Relaxed structures from a DFT study of the aqueous cleavage of the Zn-O bond of Zn(OH)(H2O)2-OZn(OH)(H2O)2 (a cluster model of an oxide of In, Ga, Zn or Sn, such as IGZO or ITO) by Cl⁻; 3 further explicit waters

They can include metastable forms and fragments. Learned potentials proposed many of the starting structures.

The reactants' complex (1 Cl, 16 H, 10 O and 2 Zn atoms, charge -1, singlet), relaxed in B3LYP-D4 in a continuum of water:
29
pbc="F F F"
O -2.932 0.667 1.799
Zn -1.419 0.021 0.823
O -1.16 -2.008 0.658
O -1.562 0.701 -1.115
O 0.434 0.602 1.188
Zn 1.67 0.188 -0.322
O 3.024 -1.073 0.242
O 2.19 2.17 -0.755
O 0.647 -0.37 -1.908
Cl -0.516 3.652 -1.014
O -2.59 3.345 1.492
O 1.31 -2.63 1.553
O -0.761 -2.585 -1.932
H -2.872 0.422 2.733
H -1.103 -2.284 -0.3
H -0.262 -2.249 1.024
H -1.367 1.67 -1.113
H -0.742 0.299 -1.567
H 3.629 -0.674 0.884
H 2.681 2.284 -1.585
H 1.354 2.7 -0.863
H 1.031 -0.048 -2.735
H 0.772 0.21 2.005
H -1.943 3.419 0.762
H -2.72 2.366 1.623
H 1.54 -3.555 1.379
H 2.006 -2.083 1.071
H -0.147 -1.791 -2.008
H -0.193 -3.365 -2.02

The products' complex (1 Cl, 16 H, 10 O and 2 Zn atoms, charge -1, singlet), relaxed in B3LYP-D4 in a continuum of water:
29
pbc="F F F"
O 0.558 0.402 -3.769
Zn 0.292 0.15 -1.898
O -0.711 -1.523 -1.322
O -0.802 1.656 -1.092
O 1.95 0.096 -0.722
Zn -0.389 -0.155 1.966
O -0.023 -1.924 1.128
O 1.185 0.997 1.566
O -1.931 0.633 0.983
Cl -0.792 -0.328 4.234
O 0.808 3.3 0.355
O -3.277 -0.879 -0.698
O 2.34 -2.463 0.118
H 1.028 -0.353 -4.151
H -1.683 -1.336 -1.26
H -0.45 -1.744 -0.355
H -1.298 1.294 -0.271
H -0.208 2.354 -0.711
H -0.514 -2.64 1.554
H 1.864 0.941 2.253
H 1.707 0.473 0.2
H 2.213 -0.841 -0.525
H -2.418 1.274 1.518
H 1.645 3.543 -0.068
H 1.013 2.472 0.89
H -3.728 -0.288 -1.32
H -2.858 -0.272 -0.012
H 3.015 -2.503 0.812
H 1.465 -2.335 0.599

An intermediate (1 Cl, 16 H, 10 O and 2 Zn atoms, charge -1, singlet), relaxed in B3LYP-D4 in a continuum of water:
29
pbc="F F F"
O 2.259 -1.044 -3.168
Zn 1.247 -0.263 -1.756
O -0.689 -0.932 -1.868
O 1.026 1.784 -1.781
O 1.719 -0.376 0.163
Zn 0.448 0.484 1.49
O -0.919 -0.849 1.947
O 3.846 1.212 0.798
O -0.235 1.988 0.404
Cl 1.643 1.226 3.331
O -2.311 0.988 -0.938
O -0.861 -2.731 0.11
O -3.414 -0.329 1.249
H 3.195 -0.815 -3.081
H -1.328 -0.218 -1.573
H -0.799 -1.659 -1.19
H 0.482 2.114 -2.512
H 0.513 1.998 -0.908
H -0.819 -1.161 2.857
H 3.134 0.604 0.474
H 3.512 1.467 1.676
H 1.924 -1.285 0.425
H -0.262 2.83 0.879
H -1.596 1.455 -0.42
H -2.825 0.518 -0.241
H -1.702 -3.209 0.158
H -0.888 -2.063 0.866
H -2.483 -0.548 1.565
H -3.818 -1.184 1.043

An intermediate (1 Cl, 16 H, 10 O and 2 Zn atoms, charge -1, singlet), relaxed in B3LYP-D4 in a continuum of water:
29
pbc="F F F"
O 0.614 -0.025 -2.738
Zn -0.233 1.03 -1.369
O -2.033 0.203 -0.955
O -0.208 2.956 -1.209
O 0.668 0.644 0.554
Zn -0.714 0.204 2.166
O -0.51 -1.729 1.977
O 1.653 3.097 0.636
O -2.398 0.901 1.481
Cl 0.15 1.191 4.028
O 0.925 -2.422 -1.799
O -1.502 -2.389 -0.424
O 1.844 -1.703 0.703
H 1.445 0.382 -3.022
H -2.272 0.53 -0.009
H -1.902 -0.78 -0.838
H -0.023 3.384 -2.057
H 0.954 3.203 -0.087
H -0.721 -2.227 2.779
H 1.193 1.477 0.736
H 1.326 3.604 1.394
H 1.285 -0.152 0.546
H -2.449 1.861 1.598
H 1.249 -3.032 -2.477
H 0.852 -1.506 -2.234
H -0.681 -2.529 -0.947
H -1.174 -2.213 0.504
H 1.63 -2.068 -0.187
H 1.031 -1.893 1.25
